Relaxed surfaces of MnTiSb (P4/nmm)

Miller indices refer to the conventional cell with roughly a = 4.0 Å, c = 6.7 Å. A slab's termination, or an adsorbate's site, needn't be the most stable one. Unless it was free, the lattice is the bulk crystal's, which may come from another functional.

A (001) slab (4 Mn, 4 Sb and 4 Ti atoms), relaxed in r2SCAN:
12
Lattice="4.0455 0 0 0 4.0455 0 0 0 25.5398" pbc="T T F"
Sb 0 2.023 7.356
Ti 2.023 0 7.495
Mn 0 0 9.371
Mn 2.023 2.023 9.371
Sb 2.023 0 11.267
Ti 0 2.023 11.414
Ti 2.023 0 14.116
Sb 0 2.023 14.263
Mn 0 0 16.159
Mn 2.023 2.023 16.159
Ti 0 2.023 18.035
Sb 2.023 0 18.175
